Relaxed structures from a DFT study of these cases:
- the reaction Ni* + Cl* + Hhfac(g) → Ni(hfac)* + HCl(g) at a top Ni atom (originally bonded to 5 Cl) on NiCl2(10-14)
- the reaction Ni* + 2 Cl* → Ni vacancy + NiCl2(g) at a top Ni atom (originally bonded to 5 Cl) on NiCl2(10-14)
- the reaction Ni(hfac)* + Cl* → Ni vacancy + NiCl(hfac)(g) at a top Ni atom (originally bonded to 5 Cl) on NiCl2(10-14)
- a top Ni atom (originally bonded to 5 Cl) carrying 1 hfac (the surface has 1 Cl fewer) on NiCl2(10-14)
- the etch reaction NiCl2(s) + Hhfac(g) → NiCl(hfac)(g) + HCl(g) of bulk NiCl2 (R-3m)
- the reaction Ni* + 2 Cl* + Hhfac(g) → Ni vacancy + NiCl(hfac)(g) + HCl(g) at a top Ni atom (originally bonded to 5 Cl) on NiCl2(10-14)

They can include metastable forms and reference structures, such as a clean host or a free molecule. Learned potentials proposed many of the starting structures, and made any amorphous part.

A slab (C5Cl47F6HNi24O2, net moment 48 μB), relaxed in r2SCAN+rVV10 with the first 18 atoms held:
85
Lattice="12.4831 0 0 -4.6805 11.5724 0 0 0 27.5" pbc="T T F"
Cl 9.55 1.821 6
Cl 6.689 3.749 6
Cl 3.828 5.678 6
Cl 0.968 7.607 6
Cl -1.893 9.536 6
Cl 7.73 11.464 6
Cl 4.924 1.132 6.312
Cl 2.064 3.06 6.312
Cl -0.797 4.989 6.312
Cl 8.825 6.918 6.312
Cl 5.965 8.847 6.312
Cl 3.104 10.775 6.312
Ni 7.295 1.563 6.384
Ni 4.435 3.492 6.384
Ni 1.574 5.42 6.384
Ni -1.287 7.349 6.384
Ni 8.336 9.278 6.384
Ni 5.475 11.207 6.384
Cl 2.513 0.641 8.749
Ni 4.865 1.043 8.716
Cl 7.225 1.46 8.705
Ni 2 2.968 8.719
Cl 4.369 3.382 8.702
Ni -0.856 4.902 8.73
Cl 1.505 5.31 8.698
Ni 8.77 6.83 8.72
Cl -1.357 7.243 8.697
Cl 3.562 8.363 8.749
Ni 5.91 8.766 8.718
Cl 8.264 9.176 8.696
Cl 0.695 10.285 8.732
Ni 3.047 10.693 8.714
Cl 5.402 11.11 8.703
Cl -0.363 2.576 8.787
Cl 9.278 4.498 8.802
Cl 6.421 6.427 8.776
Ni 2.464 0.57 11.139
Cl 4.823 0.954 11.109
Cl 1.988 2.906 11.095
Cl -0.872 4.868 11.12
Cl 8.736 6.807 11.1
Cl 1.167 7.852 11.129
Ni 3.518 8.306 11.137
Cl 5.865 8.723 11.104
Cl -1.723 9.796 11.138
Ni 0.638 10.19 11.11
Cl 2.987 10.624 11.102
Cl 0.104 0.186 11.186
Ni -0.384 2.53 11.186
Ni 9.266 4.485 11.207
Cl 4.048 5.971 11.196
Ni 6.397 6.401 11.164
Cl 6.908 4.038 11.3
Cl 9.719 2.17 11.401
Ni 1.069 7.738 13.449
Ni 0.052 0.113 13.509
Cl 2.437 0.463 13.544
Cl -0.274 2.496 13.542
Ni 3.994 5.95 13.514
Cl 3.448 8.259 13.548
Ni -1.808 9.669 13.454
Cl 0.577 10.041 13.499
Ni 6.924 4.093 13.62
Cl 9.224 4.584 13.613
Cl 6.371 6.419 13.575
Ni 9.83 2.264 13.847
Cl -1.194 7.475 13.824
Cl 1.744 5.596 13.883
Cl 8.424 9.47 13.871
Cl 4.676 3.817 13.957
Cl 5.606 11.517 13.956
O 7.763 2.212 14.356
F 5.357 1.14 14.509
C 7.461 1.648 15.471
C 6.003 1.204 15.664
O 10.247 2.486 15.763
F 1.266 11.567 16.249
F 5.358 2.064 16.472
C 8.275 1.431 16.563
C 9.58 1.94 16.661
H 7.853 0.923 17.416
F 11.542 1.446 17.881
C 10.291 1.887 18.026
F 10.338 3.118 18.555
F 9.664 1.086 18.898

A slab (C5Cl47F6HNi24O2, net moment 48 μB), relaxed in r2SCAN+rVV10 with the first 18 atoms held:
85
Lattice="12.4831 0 0 -4.6805 11.5724 0 0 0 27.5" pbc="T T F"
Cl 9.55 1.821 6
Cl 6.689 3.749 6
Cl 3.828 5.678 6
Cl 0.968 7.607 6
Cl -1.893 9.536 6
Cl 7.73 11.464 6
Cl 4.924 1.132 6.312
Cl 2.064 3.06 6.312
Cl -0.797 4.989 6.312
Cl 8.825 6.918 6.312
Cl 5.965 8.847 6.312
Cl 3.104 10.775 6.312
Ni 7.295 1.563 6.384
Ni 4.435 3.492 6.384
Ni 1.574 5.42 6.384
Ni -1.287 7.349 6.384
Ni 8.336 9.278 6.384
Ni 5.475 11.207 6.384
Cl 2.527 0.648 8.747
Ni 4.874 1.053 8.714
Cl 7.231 1.467 8.702
Ni 2.005 2.975 8.714
Cl 4.367 3.391 8.7
Ni -0.867 4.893 8.728
Cl 1.494 5.312 8.701
Ni 8.761 6.817 8.728
Cl -1.367 7.232 8.704
Cl 3.553 8.371 8.748
Ni 5.906 8.759 8.715
Cl 8.264 9.163 8.701
Cl 0.7 10.296 8.745
Ni 3.05 10.699 8.714
Cl 5.407 11.105 8.701
Cl -0.352 2.569 8.765
Cl 9.265 4.486 8.786
Cl 6.413 6.422 8.768
Cl 0.149 0.17 11.149
Ni 2.491 0.583 11.135
Cl 4.837 0.983 11.105
Cl 1.979 2.913 11.096
Cl -0.905 4.827 11.122
Cl 3.999 5.987 11.149
Cl 8.712 6.758 11.121
Ni 3.506 8.313 11.137
Cl 5.858 8.712 11.098
Ni 0.652 10.225 11.131
Cl 2.999 10.638 11.106
Ni -0.365 2.507 11.155
Ni 9.216 4.418 11.187
Ni 6.36 6.383 11.159
Cl 1.148 7.892 11.155
Cl -1.697 9.812 11.154
Cl 9.752 2.08 11.283
Cl 6.849 4.031 11.287
Ni 0.102 0.035 13.463
Cl 2.452 0.481 13.549
Ni 3.887 5.89 13.463
Ni 1.068 7.791 13.475
Ni -1.763 9.7 13.472
Cl 0.601 10.149 13.547
Cl -0.303 2.427 13.561
Cl 9.144 4.322 13.55
Cl 6.261 6.397 13.565
Cl 3.428 8.238 13.551
Ni 9.909 2.016 13.655
Cl 4.451 3.693 13.727
Ni 6.712 4.133 13.669
Cl 5.656 11.324 13.744
Cl 1.649 5.609 13.86
Cl -1.176 7.518 13.86
Cl 8.477 9.423 13.855
O 9.268 2.047 15.464
O 6.935 3.512 15.481
C 9.481 2.674 16.527
F 5.695 5.577 16.549
F -0.844 3.621 16.592
C 7.38 3.896 16.588
F 11.514 1.462 16.737
C 10.914 2.604 17.089
C 8.565 3.484 17.199
C 6.508 4.902 17.368
F 7.243 5.791 18.05
H 8.833 3.9 18.157
F 5.745 4.237 18.251
F 10.939 2.695 18.425

A slab (C5Cl47F6HNi24O2, net moment 48 μB), relaxed in r2SCAN+rVV10 with the first 18 atoms held:
85
Lattice="12.4831 0 0 -4.6805 11.5724 0 0 0 27.5" pbc="T T F"
Cl 9.55 1.821 6
Cl 6.689 3.749 6
Cl 3.828 5.678 6
Cl 0.968 7.607 6
Cl -1.893 9.536 6
Cl 7.73 11.464 6
Cl 4.924 1.132 6.312
Cl 2.064 3.06 6.312
Cl -0.797 4.989 6.312
Cl 8.825 6.918 6.312
Cl 5.965 8.847 6.312
Cl 3.104 10.775 6.312
Ni 7.295 1.563 6.384
Ni 4.435 3.492 6.384
Ni 1.574 5.42 6.384
Ni -1.287 7.349 6.384
Ni 8.336 9.278 6.384
Ni 5.475 11.207 6.384
Cl 2.513 0.642 8.747
Ni 4.864 1.044 8.716
Cl 7.224 1.462 8.705
Ni 2 2.969 8.719
Cl 4.367 3.384 8.702
Ni -0.856 4.902 8.729
Cl 1.507 5.31 8.699
Ni 8.771 6.831 8.719
Cl -1.356 7.243 8.697
Cl 3.562 8.364 8.748
Ni 5.909 8.767 8.716
Cl 8.264 9.177 8.696
Cl 0.695 10.286 8.733
Ni 3.046 10.694 8.713
Cl 5.401 11.112 8.703
Cl -0.362 2.576 8.785
Cl 9.277 4.498 8.802
Cl 6.422 6.427 8.776
Ni 2.464 0.571 11.138
Cl 4.821 0.958 11.108
Cl 1.985 2.905 11.095
Cl -0.872 4.869 11.117
Cl 8.735 6.809 11.099
Cl 1.168 7.85 11.13
Ni 3.517 8.305 11.135
Cl 5.865 8.724 11.101
Cl -1.722 9.797 11.137
Ni 0.638 10.191 11.109
Cl 2.985 10.624 11.101
Cl 0.104 0.182 11.183
Ni -0.384 2.53 11.184
Ni 9.265 4.484 11.204
Cl 4.049 5.972 11.193
Ni 6.397 6.4 11.162
Cl 6.908 4.037 11.298
Cl 9.722 2.167 11.397
Ni 1.068 7.736 13.447
Ni 0.053 0.114 13.508
Cl 2.436 0.464 13.544
Cl -0.273 2.495 13.54
Ni 3.995 5.949 13.513
Cl 3.45 8.258 13.545
Ni -1.807 9.669 13.454
Cl 0.577 10.043 13.496
Ni 6.923 4.091 13.617
Cl 9.224 4.579 13.609
Cl 6.371 6.419 13.57
Ni 9.83 2.263 13.844
Cl -1.196 7.476 13.825
Cl 1.747 5.594 13.881
Cl 8.424 9.471 13.869
Cl 4.676 3.815 13.956
Cl 5.607 11.518 13.953
O 7.762 2.209 14.355
F 5.355 1.14 14.515
C 7.461 1.647 15.472
C 6.003 1.207 15.669
O 10.247 2.485 15.762
F 5.944 0 16.257
F 5.361 2.071 16.475
C 8.277 1.43 16.563
C 9.582 1.939 16.66
H 7.855 0.925 17.417
F 11.538 1.418 17.877
C 10.296 1.884 18.023
F 10.368 3.118 18.542
F 9.658 1.101 18.904

A molecule (C5ClF6HNiO2, net moment 2 μB), relaxed in r2SCAN+rVV10:
16
C5ClF6HNiO2
Ni 1.216 1.446 -1.746
Cl 1.949 1.857 -3.636
O -0.579 1.379 -1.178
C -1.024 0.565 -0.319
C -2.534 0.708 -0.08
F -2.8 1.922 0.419
F -3.196 0.574 -1.231
F -2.999 -0.206 0.78
C -0.301 -0.375 0.411
C 1.083 -0.463 0.295
C 1.856 -1.431 1.203
F 1.04 -2.19 1.944
F 2.624 -2.238 0.468
F 2.646 -0.738 2.032
O 1.834 0.2 -0.476
H -0.816 -1.008 1.115

A molecule (C5ClF6HNiO2), relaxed in r2SCAN+rVV10:
16
C5ClF6HNiO2
Ni -0.713 -0.056 2.356
Cl -1.545 0.67 4.09
O 0.104 -1.303 1.368
C 0.432 -1.17 0.152
C 1.122 -2.404 -0.433
F 0.311 -3.463 -0.357
F 2.234 -2.677 0.256
F 1.456 -2.222 -1.715
C 0.214 -0.042 -0.631
C -0.415 1.062 -0.076
C -0.662 2.317 -0.924
F -1.97 2.577 -0.988
F -0.204 2.165 -2.171
F -0.048 3.369 -0.378
O -0.846 1.202 1.112
H 0.53 -0.025 -1.66
